Relaxed point defects in Rb4AuI3 (Cmmm)

Each is one defect in a periodic cell, named by the atoms that it adds and removes. Nearby atoms may have rearranged, and its site needn't be the most stable one. Unless it was free, the lattice is the bulk crystal's, which may come from another functional.

One I vacancy (Au8I23Rb32, net moment 1 μB), relaxed in r2SCANh:
63
Lattice="10.3304 0 10.3307 -10.3304 0 10.3307 -10.3304 -14.6065 0" pbc="T T T"
I -2.583 -3.652 0
I -10.345 -14.601 2.58
I -5.15 -7.309 2.58
Rb -13.012 -14.605 5.176
I -12.913 -10.955 5.165
I -7.748 -10.955 5.161
I -2.583 -10.955 5.165
Rb -7.818 -7.301 5.166
Rb -2.484 -7.305 5.176
I -7.748 -3.652 5.165
I -2.583 -3.652 5.166
I 2.583 -3.652 5.165
Rb 2.652 -0.002 5.166
Rb -5.166 -11.018 7.748
Rb -10.33 -10.892 7.748
Au -10.32 -7.299 7.745
Rb -10.33 -3.713 7.747
Rb 0 -3.727 7.75
Rb -5.166 -3.576 7.75
Rb 5.165 -3.59 7.747
Au 5.155 -0.004 7.745
Au -15.529 -14.582 7.758
Rb -15.514 -11.012 7.769
Rb 0.019 -10.898 7.769
I -5.153 -7.299 7.752
Au 0.034 -7.328 7.758
I -0.013 -0.004 7.752
Rb -18.018 -14.563 10.331
Rb -13.019 -14.602 10.331
I -7.748 -10.955 10.331
I -2.581 -10.966 10.331
I -12.914 -10.944 10.331
Rb -12.812 -7.297 10.331
Rb -7.818 -7.291 10.331
Rb -2.476 -7.308 10.331
Rb 2.522 -7.347 10.331
I -2.583 -3.652 10.331
I 2.585 -3.682 10.331
I -7.75 -3.621 10.331
Rb 2.653 -0.012 10.331
Rb 7.647 -0.006 10.331
Au -15.529 -14.582 12.903
Rb -15.514 -11.012 12.893
Rb -5.166 -11.018 12.913
Rb -10.33 -10.892 12.913
Rb 0.019 -10.898 12.893
Au -10.32 -7.299 12.916
I -5.153 -7.299 12.909
Au 0.034 -7.328 12.903
Rb -10.33 -3.713 12.915
Rb 0 -3.727 12.912
Rb -5.166 -3.576 12.912
Rb 5.165 -3.59 12.915
I -0.013 -0.004 12.909
Au 5.155 -0.004 12.916
Rb -13.012 -14.605 15.485
I -7.748 -10.955 15.5
Rb -7.818 -7.301 15.495
Rb -2.484 -7.305 15.485
I -2.583 -3.652 15.495
Rb 2.652 -0.002 15.495
I -10.345 -14.601 18.081
I -5.15 -7.309 18.081
